Relaxed structures: Ni on BeTe(110)

The contact is strained to fit the semiconductor's face, in one or more orientations, and the learned potential PET-MAD chose the terminations. DFT then relaxed each cell, with the semiconductor's middle held.

A periodic cell with two interfaces (Be52Ni109Te52), relaxed in r2SCAN:
213
Lattice="-8.0047 0 0 -4.0024 -11.3204 0 -3.5575 -1.1968 37.9081" pbc="T T T"
Be -10.006 -8.49 0
Be -6.004 -8.49 0
Te -8.005 -7.075 0
Te -4.002 -7.075 0
Be -6.003 -2.83 0
Be -2.001 -2.83 0
Te -8.005 -1.415 0
Te -4.002 -1.415 0
Be -12.007 -11.32 2.001
Be -8.005 -11.32 2.001
Te -10.006 -9.905 2.001
Te -6.003 -9.905 2.001
Be -8.005 -5.66 2.001
Be -4.002 -5.66 2.001
Te -6.003 -4.245 2.001
Te -2.001 -4.245 2.001
Be -10.006 -8.49 4.002
Be -6.003 -8.49 4.002
Te -8.005 -7.075 4.002
Te -4.002 -7.075 4.002
Be -6.003 -2.83 4.002
Be -2.001 -2.83 4.002
Te -8.005 -1.415 4.002
Te -4.002 -1.415 4.002
Be -12.007 -11.32 6.003
Be -8.005 -11.32 6.003
Te -10.006 -9.905 6.003
Te -6.003 -9.905 6.003
Be -8.005 -5.66 6.003
Be -4.002 -5.66 6.003
Te -6.003 -4.245 6.003
Te -2.001 -4.245 6.003
Be -10.023 -8.429 7.94
Te -8.022 -1.486 7.942
Be -6.048 -8.467 7.976
Te -8.011 -7.057 7.969
Te -4.022 -7.068 7.97
Be -6.007 -2.825 7.998
Te -4.017 -1.444 8.005
Be -2.018 -2.874 8.059
Be -12.021 -11.189 9.67
Be -8.076 -11.25 9.916
Te -6.039 -9.94 9.907
Te -10.074 -9.813 9.9
Be -3.916 -5.586 9.876
Be -7.96 -5.729 9.974
Te -5.946 -4.244 10.061
Te -9.919 -4.254 10.16
Te -7.813 -7.515 11.863
Te -3.826 -6.95 11.935
Te -3.911 -1.529 11.949
Ni -7.374 -4.938 12.023
Ni -4.148 -4.318 11.963
Te -7.82 -0.673 11.962
Ni -7.516 -10.142 12.054
Ni -11.403 -9.449 12.109
Be -8.095 -3.013 12.701
Ni -5.681 -8.097 13.139
Ni -9.738 -4.292 13.06
Ni -5.841 -2.998 13.127
Ni -9.675 -11.548 13.159
Ni -9.718 -6.788 13.232
Ni -1.73 -1.621 13.204
Be -5.727 -10.429 13.445
Be -5.71 -5.332 13.431
Be -9.678 -9.27 13.467
Ni -7.507 -11.627 14.222
Ni -7.477 -6.642 14.196
Ni -3.583 -5.49 14.166
Ni -3.544 -2.982 14.166
Ni -11.557 -10.488 14.285
Ni -7.542 -9.196 14.273
Ni -11.508 -8.072 14.274
Ni -7.542 -4.229 14.32
Ni -7.51 -1.67 14.323
Ni -9.361 -5.467 15.244
Ni -9.374 -2.95 15.228
Ni -13.352 -11.729 15.321
Ni -9.334 -10.47 15.331
Ni -5.339 -9.225 15.319
Ni -9.337 -7.976 15.325
Ni -5.35 -6.722 15.28
Ni -5.346 -4.186 15.283
Ni -5.336 -1.675 15.256
Ni -7.151 -10.472 16.341
Ni -7.149 -7.955 16.323
Ni -11.165 -6.719 16.3
Ni -7.154 -5.479 16.348
Ni -3.151 -4.205 16.267
Ni -7.146 -2.937 16.341
Ni -3.154 -1.68 16.278
Ni -11.147 -11.734 16.363
Ni -11.152 -9.24 16.355
Ni -4.961 -5.453 17.35
Ni -8.963 -4.202 17.335
Ni -8.951 -11.765 17.37
Ni -12.956 -10.488 17.393
Ni -8.953 -9.223 17.393
Ni -4.955 -7.964 17.395
Ni -8.969 -6.698 17.37
Ni -4.952 -2.929 17.364
Ni -8.965 -1.702 17.358
Ni -6.772 -11.746 18.399
Ni -10.765 -10.493 18.439
Ni -6.766 -9.226 18.422
Ni -10.77 -7.969 18.41
Ni -6.773 -6.721 18.422
Ni -10.788 -5.452 18.39
Ni -6.777 -4.19 18.409
Ni -2.777 -2.945 18.383
Ni -6.774 -1.679 18.422
Ni -8.6 -5.456 19.438
Ni -4.594 -4.196 19.445
Ni -8.603 -2.939 19.438
Ni -12.59 -11.75 19.466
Ni -8.583 -10.485 19.471
Ni -12.585 -9.235 19.48
Ni -8.589 -7.975 19.465
Ni -4.587 -6.71 19.471
Ni -4.594 -1.679 19.463
Ni -10.406 -11.748 20.523
Ni -6.406 -10.494 20.515
Ni -10.402 -9.228 20.519
Ni -6.398 -7.981 20.498
Ni -10.409 -6.731 20.492
Ni -6.411 -5.457 20.489
Ni -10.421 -4.197 20.477
Ni -6.414 -2.94 20.483
Ni -2.407 -1.674 20.466
Ni -8.21 -6.703 21.536
Ni -8.227 -4.208 21.517
Ni -8.21 -11.739 21.574
Ni -12.217 -10.514 21.588
Ni -8.207 -9.22 21.585
Ni -12.204 -7.991 21.589
Ni -4.21 -5.448 21.554
Ni -4.224 -2.918 21.552
Ni -8.221 -1.692 21.563
Ni -6.039 -4.193 22.548
Ni -10.062 -2.939 22.521
Ni -6.036 -11.774 22.605
Ni -10.02 -10.496 22.6
Ni -6.005 -9.243 22.593
Ni -10.008 -7.95 22.607
Ni -6 -6.71 22.554
Ni -10.042 -5.462 22.56
Ni -6.026 -1.686 22.582
Ni -7.819 -7.89 23.622
Ni -7.782 -5.431 23.632
Ni -3.867 -4.203 23.646
Ni -7.894 -3.037 23.592
Ni -11.814 -11.802 23.717
Ni -7.786 -10.472 23.695
Ni -11.848 -9.343 23.674
Ni -11.821 -6.65 23.673
Ni -3.897 -1.59 23.694
Be -9.736 -4.221 24.28
Be -5.631 -5.478 24.397
Be -9.6 -11.619 24.465
Be -13.571 -10.603 24.459
Ni -5.624 -7.932 24.641
Ni -9.607 -9.22 24.667
Ni -9.563 -6.548 24.716
Ni -5.722 -3.034 24.66
Ni -9.68 -1.786 24.672
Ni -11.21 -10.663 25.835
Ni -7.17 -6.35 25.793
Ni -8.373 -4.36 25.797
Ni -7.188 -11.457 25.866
Te -11.453 -8 25.869
Te -3.59 -2.779 25.949
Te -7.521 -1.984 25.935
Te -7.498 -8.85 25.974
Te -5.56 -5.464 27.772
Te -13.545 -11.061 27.921
Te -9.453 -5.385 27.868
Te -9.637 -11.044 27.952
Be -7.537 -6.853 28.03
Be -11.519 -6.739 27.983
Be -3.606 -1.131 27.962
Be -7.582 -1.084 28.192
Be -13.582 -9.66 29.92
Be -9.577 -9.649 29.942
Te -7.566 -8.286 29.946
Te -11.563 -8.243 29.906
Be -5.586 -4.073 29.858
Be -9.558 -4.017 29.91
Te -3.581 -2.629 29.887
Te -7.562 -2.659 29.969
Te -13.563 -11.102 31.905
Te -9.561 -11.102 31.905
Be -11.562 -6.857 31.905
Be -7.56 -6.857 31.905
Te -9.561 -5.442 31.905
Te -5.559 -5.442 31.905
Be -7.56 -1.197 31.905
Be -3.558 -1.197 31.905
Be -13.563 -9.687 33.906
Be -9.561 -9.687 33.906
Te -11.562 -8.272 33.906
Te -7.56 -8.272 33.906
Be -9.561 -4.027 33.906
Be -5.559 -4.027 33.906
Te -11.562 -2.612 33.906
Te -7.56 -2.612 33.906
Te -13.563 -11.102 35.907
Te -9.561 -11.102 35.907
Be -11.562 -6.857 35.907
Be -7.56 -6.857 35.907
Te -9.561 -5.442 35.907
Te -5.559 -5.442 35.907
Be -7.56 -1.197 35.907
Be -3.558 -1.197 35.907

A periodic cell with two interfaces (Be38Ni81Te39), relaxed in r2SCAN:
158
Lattice="4.0024 5.6602 0 -8.0047 5.6602 0 -0.0713 2.1487 37.9563" pbc="T T T"
Be -2.001 2.83 0
Be 2.001 2.83 0
Te -4.002 4.245 0
Te 0 4.245 0
Be -2.001 8.49 0
Te -4.002 9.905 0
Be -4.002 5.66 2.001
Be 0 5.66 2.001
Te -6.003 7.075 2.001
Te -2.001 7.075 2.001
Te 2.001 7.075 2.001
Be -4.002 11.32 2.001
Be -2.001 2.83 4.002
Te -4.002 4.245 4.002
Te 0 4.245 4.002
Be -6.003 8.49 4.002
Be -2.001 8.49 4.002
Te -4.002 9.905 4.002
Be -4.002 5.66 6.003
Be 0 5.66 6.003
Te -6.003 7.075 6.003
Te -2.001 7.075 6.003
Te 2.001 7.075 6.003
Be -4.002 11.32 6.003
Be -1.992 2.874 7.976
Te -4.054 4.202 7.976
Te 0.041 4.224 7.962
Be -5.978 8.49 8.029
Be -2.043 8.46 8.011
Te -3.992 9.928 7.967
Be 0.077 5.757 9.793
Be -4.082 5.603 9.941
Be -3.942 11.475 9.893
Te -2.034 6.895 9.952
Te 2.067 7.171 9.979
Te -5.97 7.186 10.154
Te -3.623 9.655 11.517
Te -4.015 3.999 12.019
Te 0.225 4.946 12.127
Ni -7.745 6.564 12.337
Ni -5.836 8.762 12.308
Be -1.856 2.289 12.475
Be -2.127 6.794 12.544
Ni -1.987 4.561 13.387
Ni -0.049 7.357 13.418
Ni -2.056 8.854 13.422
Ni -0.014 2.973 13.548
Ni 2.028 5.976 13.517
Ni -4.07 5.979 13.555
Ni -4.094 10.224 13.74
Be -6.114 7.261 13.813
Ni -2.062 6.69 14.728
Ni -4.093 8.056 14.686
Ni -0.05 0.997 14.824
Ni -2.048 2.409 14.751
Ni -4.055 3.83 14.767
Ni 1.938 3.769 14.787
Ni -0.035 5.248 14.767
Ni -6.059 5.272 14.788
Ni -2.054 4.544 15.95
Ni -0.062 3.13 16.011
Ni 1.94 5.946 16.009
Ni -4.052 5.956 15.983
Ni -6.05 7.365 16.042
Ni -0.056 7.37 15.961
Ni -2.065 8.774 15.954
Ni -4.066 10.182 16.068
Ni -2.058 2.412 17.218
Ni -4.058 3.823 17.201
Ni 1.939 3.824 17.246
Ni -6.061 5.24 17.231
Ni -0.056 5.247 17.215
Ni -2.053 6.661 17.206
Ni -4.05 8.067 17.222
Ni -0.059 1.001 17.257
Ni -2.058 4.538 18.436
Ni -4.059 5.951 18.444
Ni -0.056 7.365 18.437
Ni -2.057 8.78 18.44
Ni -0.053 3.119 18.472
Ni 1.944 5.95 18.473
Ni -6.055 7.366 18.495
Ni -4.064 10.193 18.493
Ni -0.054 5.239 19.671
Ni -2.053 6.657 19.663
Ni -4.057 8.078 19.678
Ni 1.947 8.074 19.672
Ni -6.061 9.491 19.713
Ni -0.054 9.488 19.659
Ni -2.059 10.899 19.682
Ni -4.061 12.315 19.701
Ni -0.051 3.125 20.937
Ni -2.052 4.532 20.889
Ni 1.945 5.944 20.933
Ni -4.054 5.952 20.892
Ni -6.064 7.371 20.933
Ni -0.055 7.365 20.892
Ni -2.056 8.78 20.891
Ni -4.058 10.189 20.945
Ni -0.054 5.241 22.142
Ni -2.052 6.658 22.133
Ni -4.057 8.075 22.137
Ni 1.948 8.066 22.136
Ni -0.057 9.493 22.126
Ni -2.058 10.909 22.145
Ni -6.053 9.494 22.226
Ni -4.061 12.309 22.153
Ni -2.061 4.532 23.33
Ni -4.045 5.949 23.32
Ni -0.052 7.373 23.313
Ni -2.067 8.799 23.335
Ni -0.049 3.107 23.43
Ni 1.951 5.938 23.426
Ni -6.054 7.371 23.403
Ni -4.07 10.185 23.475
Ni -0.101 5.168 24.582
Ni -4.033 8.098 24.56
Ni 1.969 8.123 24.616
Ni -0.059 9.476 24.647
Ni -2.009 10.907 24.612
Ni -2.055 6.673 24.676
Ni -6.085 9.458 24.702
Te -4.033 12.293 25.062
Be -2.104 8.863 25.514
Be -2.006 4.503 25.584
Te 0.076 7.173 25.948
Ni -0.134 3.244 26.143
Te -4.108 6.114 26.072
Te -6.014 9.295 27.691
Be -4.157 7.737 28.049
Te -2.18 9.144 28.04
Be -0.002 2.32 28.146
Te -2.006 3.661 28.055
Be -0.066 7.984 28.22
Be 1.923 4.938 29.872
Te -4.08 12.042 29.93
Be -2.043 5.055 30.026
Te -4.116 6.354 30.009
Te -0.03 6.39 29.996
Be -2.113 10.632 29.974
Be -0.071 2.149 31.953
Te -2.073 3.564 31.953
Be -4.074 7.809 31.953
Be -0.071 7.809 31.953
Te -6.075 9.224 31.953
Te -2.073 9.224 31.953
Be -2.073 4.979 33.954
Be 1.93 4.979 33.954
Te -4.074 6.394 33.954
Te -0.071 6.394 33.954
Be -2.073 10.639 33.954
Te -4.074 12.054 33.954
Be -0.071 2.149 35.955
Te -2.073 3.564 35.955
Be -4.074 7.809 35.955
Be -0.071 7.809 35.955
Te -6.075 9.224 35.955
Te -2.073 9.224 35.955

A periodic cell with two interfaces (Be52Ni110Te53), relaxed in r2SCAN:
215
Lattice="8.0047 0 0 0 11.3204 0 3.4428 -2.3108 39.5787" pbc="T T T"
Be 2.001 2.83 0
Be 6.003 2.83 0
Te 0 4.245 0
Te 4.002 4.245 0
Be 2.001 8.49 0
Be 6.003 8.49 0
Te 0 9.905 0
Te 4.002 9.905 0
Be 4.002 0 2.001
Be 8.005 0 2.001
Te 2.001 1.415 2.001
Te 6.003 1.415 2.001
Be 4.002 5.66 2.001
Be 8.005 5.66 2.001
Te 2.001 7.075 2.001
Te 6.003 7.075 2.001
Be 2.001 2.83 4.002
Be 6.003 2.83 4.002
Te 4.002 4.245 4.002
Te 8.005 4.245 4.002
Be 2.001 8.49 4.002
Be 6.003 8.49 4.002
Te 4.002 9.905 4.002
Te 8.005 9.905 4.002
Be 4.002 0 6.003
Be 8.005 0 6.003
Te 2.001 1.415 6.003
Te 6.003 1.415 6.003
Be 4.002 5.66 6.003
Be 8.005 5.66 6.003
Te 2.001 7.075 6.003
Te 6.003 7.075 6.003
Be 2.015 2.808 8.039
Be 6.012 2.812 8.039
Te 4.005 4.233 8.001
Te 8.017 4.218 7.986
Te 4.003 9.875 8.001
Te 8.009 9.88 7.997
Be 1.994 8.461 8.06
Be 6.007 8.458 8.05
Be 4.026 0.378 9.517
Be 8.041 0.366 9.534
Be 8.009 5.999 9.544
Be 3.986 6.013 9.584
Te 2.029 1.518 10.118
Te 6.039 1.499 10.103
Te 6.013 7.132 10.115
Te 1.976 7.164 10.17
Te 5.087 9.047 13.332
Te 7.83 3.829 13.379
Te 3.655 5.608 13.371
Te 8.718 -0.304 13.454
Te 4.265 1.693 13.46
Ni 1.459 6.851 13.724
Be 7.328 7.854 13.962
Ni 8.227 1.818 14.837
Ni 1.691 4.661 14.842
Ni 7.521 5.849 14.829
Ni 5.311 6.933 14.751
Ni 9.074 8.918 14.841
Ni 6.868 9.968 14.818
Ni 4.654 -0.315 14.865
Ni 2.44 0.798 14.89
Ni 3.901 3.665 14.893
Be 3.128 7.891 15.023
Be 6.077 2.755 15.088
Ni 8.64 -0.3 16.107
Ni 6.464 0.72 16.104
Ni 7.882 3.777 16.131
Ni 5.702 4.835 16.056
Ni 3.52 5.816 16.054
Ni 9.353 6.855 16.074
Ni 7.159 7.884 16.114
Ni 4.971 8.941 16.076
Ni 2.82 9.981 16.084
Ni 4.274 1.718 16.157
Be 2.07 2.738 16.168
Ni 4.635 -0.333 17.34
Ni 8.284 1.757 17.332
Ni 6.081 2.77 17.345
Ni 3.875 3.762 17.337
Ni 1.713 4.784 17.327
Ni 7.516 5.84 17.336
Ni 5.341 6.878 17.318
Ni 3.154 7.901 17.304
Ni 8.993 8.936 17.326
Ni 6.814 9.956 17.337
Ni 2.441 0.725 17.355
Ni 3.526 5.839 18.548
Ni 8.627 -0.322 18.567
Ni 6.446 0.701 18.587
Ni 4.267 1.728 18.591
Ni 2.076 2.754 18.587
Ni 7.898 3.795 18.592
Ni 5.709 4.819 18.568
Ni 9.351 6.874 18.569
Ni 7.167 7.904 18.596
Ni 4.982 8.922 18.567
Ni 2.804 9.955 18.577
Ni 4.624 -0.33 19.82
Ni 2.436 0.698 19.836
Ni 8.265 1.731 19.841
Ni 6.081 2.761 19.843
Ni 3.896 3.786 19.833
Ni 9.719 4.816 19.826
Ni 7.532 5.846 19.828
Ni 5.338 6.867 19.825
Ni 3.162 7.9 19.827
Ni 8.985 8.923 19.829
Ni 6.81 9.964 19.83
Ni 8.621 -0.331 21.068
Ni 6.446 0.699 21.077
Ni 4.26 1.732 21.073
Ni 2.077 2.76 21.097
Ni 7.902 3.791 21.081
Ni 5.713 4.811 21.066
Ni 3.527 5.838 21.057
Ni 9.347 6.866 21.079
Ni 7.165 7.903 21.076
Ni 4.983 8.927 21.062
Ni 2.8 9.963 21.059
Ni 4.621 -0.331 22.301
Ni 2.435 0.703 22.329
Ni 8.266 1.736 22.341
Ni 6.078 2.756 22.336
Ni 3.893 3.779 22.336
Ni 9.718 4.817 22.331
Ni 7.527 5.843 22.337
Ni 5.353 6.868 22.314
Ni 3.161 7.893 22.311
Ni 8.98 8.931 22.329
Ni 6.804 9.964 22.338
Ni 2.809 -1.357 23.534
Ni 8.619 -0.324 23.583
Ni 6.446 0.698 23.575
Ni 4.25 1.729 23.565
Ni 2.072 2.752 23.619
Ni 7.893 3.807 23.581
Ni 5.71 4.82 23.584
Ni 3.526 5.833 23.554
Ni 9.336 6.862 23.581
Ni 7.165 7.91 23.585
Ni 5 8.923 23.551
Ni 3.175 7.898 24.731
Ni 4.648 -0.355 24.768
Ni 8.273 1.74 24.828
Ni 6.07 2.78 24.817
Ni 9.686 4.834 24.845
Ni 5.358 6.832 24.808
Ni 8.977 8.946 24.794
Ni 6.828 -1.366 24.89
Ni 2.405 0.641 24.869
Ni 3.882 3.82 24.875
Ni 7.49 5.868 24.895
Be 8.603 -0.407 25.876
Be 5.642 4.772 25.903
Ni 2.865 -1.417 25.996
Ni 4.234 1.691 25.959
Ni 3.506 5.894 26.016
Ni 6.469 0.726 26.061
Ni 7.862 3.866 26.051
Ni 9.27 6.934 26.118
Ni 5.067 8.842 26.059
Ni 10.085 2.789 26.19
Be 4.626 -0.402 26.943
Be 9.715 4.89 27.042
Te 7.048 7.515 27.151
Ni 5.951 2.994 27.301
Ni 8.957 9.211 27.34
Ni 6.706 -1.226 27.37
Ni 10.133 0.342 27.397
Ni 3.821 4.067 27.412
Te 3.213 7.865 27.509
Te 8.097 1.871 27.611
Te 3.955 1.756 28.338
Te 5.404 4.869 29.435
Be 7.585 9.017 29.363
Te 5.521 -1.034 29.631
Te 9.61 -0.913 29.592
Be 7.34 3.375 29.557
Te 9.338 4.796 29.567
Be 3.522 8.949 29.756
Be 3.38 3.585 29.854
Te 7.477 7.62 31.498
Be 5.454 0.517 31.58
Be 9.407 0.561 31.605
Te 7.408 1.945 31.556
Be 5.49 6.193 31.574
Be 9.411 6.183 31.581
Te 3.451 7.519 31.64
Te 3.423 1.933 31.679
Te 5.444 -0.896 33.575
Te 9.446 -0.896 33.575
Be 3.443 3.349 33.575
Be 7.445 3.349 33.575
Te 5.444 4.764 33.575
Te 9.446 4.764 33.575
Be 3.443 9.01 33.575
Be 7.445 9.01 33.575
Be 5.444 0.519 35.576
Be 9.446 0.519 35.576
Te 3.443 1.934 35.576
Te 7.445 1.934 35.576
Be 5.444 6.179 35.576
Be 9.446 6.179 35.576
Te 3.443 7.594 35.576
Te 7.445 7.594 35.576
Te 5.444 -0.896 37.578
Te 9.446 -0.896 37.578
Be 3.443 3.349 37.578
Be 7.445 3.349 37.578
Te 5.444 4.764 37.578
Te 9.446 4.764 37.578
Be 3.443 9.01 37.578
Be 7.445 9.01 37.578

A periodic cell with two interfaces (Be40Ni95Te39), relaxed in r2SCAN:
174
Lattice="4.0024 5.6602 0 -8.0047 5.6602 0 0.0785 2.7426 40.1582" pbc="T T T"
Be -2.001 2.83 0
Be 2.001 2.83 0
Te -4.002 4.245 0
Te 0 4.245 0
Be -2.001 8.49 0
Te -4.002 9.905 0
Be -4.002 5.66 2.001
Be 0 5.66 2.001
Te -6.003 7.075 2.001
Te -2.001 7.075 2.001
Te 2.001 7.075 2.001
Be -4.002 11.32 2.001
Be -2.001 2.83 4.002
Te -4.002 4.245 4.002
Te 0 4.245 4.002
Be -6.003 8.49 4.002
Be -2.001 8.49 4.002
Te -4.002 9.905 4.002
Be -4.002 5.66 6.003
Be 0 5.66 6.003
Te -6.003 7.075 6.003
Te -2.001 7.075 6.003
Te 2.001 7.075 6.003
Be -4.002 11.32 6.003
Be -1.985 2.875 7.975
Te -4.013 4.254 7.992
Te 0.017 4.252 7.971
Be -6.008 8.496 7.992
Be -1.991 8.471 7.999
Te -4 9.851 7.991
Be 0.04 5.781 9.83
Te 2.069 7.095 9.938
Be -4.009 5.737 9.954
Te -6.13 7.061 10.019
Te -2.003 7.076 9.981
Be -4.04 11.215 9.971
Te -4.06 4.182 11.867
Te 0.337 4.761 12.041
Ni -2.041 8.387 12.115
Ni -4.83 6.725 12.177
Be 2.48 7.544 12.349
Te -3.93 10.06 12.307
Be -6.948 7.791 12.385
Ni -5.939 9.33 13.64
Ni -0.531 3.225 13.693
Ni -1.801 10.435 13.718
Ni -4.05 12.134 13.719
Ni -3.31 5.452 13.829
Ni -0.962 5.915 13.802
Ni 1.503 6.199 13.766
Ni 1.047 8.58 13.75
Ni -3.62 7.861 13.882
Be -5.818 7.074 14.099
Be -1.302 8.15 14.133
Ni -1.912 4.352 15.512
Ni 0.464 4.774 15.51
Ni 2.457 7.619 15.493
Ni 0.795 2.413 15.551
Ni 2.806 5.257 15.594
Ni -2.259 6.734 15.596
Ni 0.114 7.176 15.565
Ni -0.273 9.56 15.573
Ni -4.578 6.248 15.654
Ni -4.92 8.6 15.692
Ni -2.607 9.099 15.664
Ni -2.881 11.397 15.672
Ni -0.574 3.397 17.342
Ni -0.888 5.746 17.327
Ni 1.111 8.587 17.328
Ni 1.736 3.876 17.383
Ni -3.219 5.28 17.405
Ni 1.446 6.22 17.358
Ni 3.761 6.718 17.372
Ni -5.91 7.177 17.427
Ni -3.568 7.646 17.42
Ni -1.222 8.116 17.381
Ni -3.922 10.015 17.44
Ni -1.557 10.473 17.418
Ni 0.11 7.167 19.148
Ni 0.756 2.459 19.192
Ni -1.892 4.336 19.168
Ni 0.427 4.815 19.18
Ni 2.759 5.294 19.196
Ni -4.566 6.231 19.204
Ni -2.22 6.694 19.18
Ni 2.43 7.65 19.173
Ni -4.916 8.595 19.196
Ni -2.572 9.057 19.196
Ni -0.225 9.524 19.183
Ni -2.906 11.421 19.19
Ni -0.559 3.401 20.976
Ni -3.239 5.285 20.971
Ni -0.896 5.764 20.982
Ni 1.44 6.222 20.976
Ni -5.905 7.173 21.011
Ni -3.579 7.65 20.998
Ni -1.24 8.121 20.972
Ni 1.099 8.581 20.982
Ni -6.228 9.524 21.006
Ni -3.906 10.004 21.015
Ni -1.579 10.479 20.999
Ni -4.229 12.359 20.992
Ni -1.904 4.345 22.739
Ni 0.442 4.812 22.778
Ni -4.575 6.222 22.809
Ni -2.248 6.707 22.769
Ni 0.099 7.174 22.763
Ni 2.446 7.642 22.764
Ni -7.232 8.118 22.811
Ni -2.573 9.054 22.812
Ni -0.244 9.532 22.775
Ni -5.234 10.95 22.811
Ni -2.905 11.417 22.836
Ni -4.902 8.585 22.852
Ni -0.919 5.767 24.48
Ni 1.12 8.579 24.486
Ni -0.595 3.444 24.574
Ni -3.198 5.237 24.599
Ni 1.403 6.262 24.579
Ni -5.917 7.178 24.64
Ni -3.539 7.589 24.617
Ni -1.21 8.092 24.586
Ni -6.265 9.57 24.649
Ni -3.901 9.993 24.618
Ni -1.548 10.441 24.629
Ni -4.278 12.407 24.6
Be -1.861 4.324 26.197
Ni 0.277 5.126 26.417
Ni -4.55 6.064 26.379
Ni -1.97 6.578 26.441
Ni -7.309 8.252 26.386
Ni -4.934 8.569 26.409
Ni -2.532 9.011 26.406
Ni -0.094 9.351 26.364
Ni -5.28 10.978 26.37
Ni -2.903 11.426 26.395
Ni 2.173 7.758 26.451
Be -6.336 9.692 27.748
Te 0.068 7.297 27.753
Be -1.575 10.403 27.773
Ni -0.594 3.704 28.109
Te -3.613 7.288 28.19
Te -4.218 12.504 28.231
Ni -3.953 9.895 28.357
Te -2.011 4.187 30.126
Be 0.089 8.339 30.109
Be -0.021 2.781 30.231
Te -5.929 9.744 30.238
Te -1.86 9.869 30.188
Be -3.864 8.478 30.32
Te 0.073 6.968 32.13
Be -1.898 5.541 32.151
Be 2.075 5.597 32.181
Te -3.884 6.976 32.201
Be -1.907 11.284 32.187
Te -3.932 12.638 32.172
Be 0.078 2.743 34.155
Te -1.923 4.158 34.155
Be -3.924 8.403 34.155
Be 0.078 8.403 34.155
Te -5.925 9.818 34.155
Te -1.923 9.818 34.155
Be -1.923 5.573 36.156
Be 2.08 5.573 36.156
Te -3.924 6.988 36.156
Te 0.078 6.988 36.156
Be -1.923 11.233 36.156
Te -3.924 12.648 36.156
Be 0.078 2.743 38.157
Te -1.923 4.158 38.157
Be -3.924 8.403 38.157
Be 0.078 8.403 38.157
Te -5.925 9.818 38.157
Te -1.923 9.818 38.157
